Relaxed surfaces of ReTi3Sc4N8 (R-3m)

Miller indices refer to the conventional cell with roughly a = 6.1 Å, c = 15.1 Å. A slab's termination, or an adsorbate's site, needn't be the most stable one. Unless it was free, the lattice is the bulk crystal's, which may come from another functional.

A (01-12) slab (24 N, 3 Re, 12 Sc and 9 Ti atoms), relaxed in r2SCAN with the first 16 atoms held:
48
Lattice="6.1413 0 0 0 6.1582 0 0 0 25.8553" pbc="T T F"
Re 0 0.034 11.844
Ti 3.071 0.034 11.844
N 1.566 1.54 11.798
N 4.575 1.54 11.798
Sc 0 3.113 11.844
Sc 3.071 3.113 11.844
N 1.566 4.686 11.889
N 4.575 4.686 11.889
Sc 1.535 1.582 14.018
Sc 4.606 1.582 14.018
N 3.071 3.186 14.019
Ti 1.535 4.661 14.018
Ti 4.606 4.661 14.018
N 0 6.136 14.017
N 3.071 6.145 13.979
N 0 3.176 14.057
N 1.524 1.592 7.426
N 4.617 1.592 7.426
Sc 0 0.076 7.51
N 1.507 4.543 7.475
N 4.635 4.543 7.475
Sc 3.071 6.142 7.45
Ti 0 3.162 7.621
Re 3.071 2.948 7.747
N 3.071 0.108 9.639
N 0 0.169 9.639
Ti 1.609 1.635 9.578
Ti 4.533 1.635 9.578
N 0 3.095 9.588
N 3.071 3.148 9.743
Sc 1.521 4.731 9.718
Sc 4.62 4.731 9.718
Sc 0 0.03 16.181
N 1.508 1.601 16.239
N 4.633 1.601 16.239
Ti 0 3.168 16.157
N 1.504 4.614 16.205
N 4.637 4.614 16.205
Sc 3.071 6.14 16.163
Re 3.071 3.092 16.309
Ti 1.571 1.641 18.194
Ti 4.57 1.641 18.194
N 0 3.076 18.3
N 0 0.146 18.398
N 3.071 0.149 18.354
Sc 1.543 4.669 18.365
Sc 4.599 4.669 18.365
N 3.071 3.077 18.537
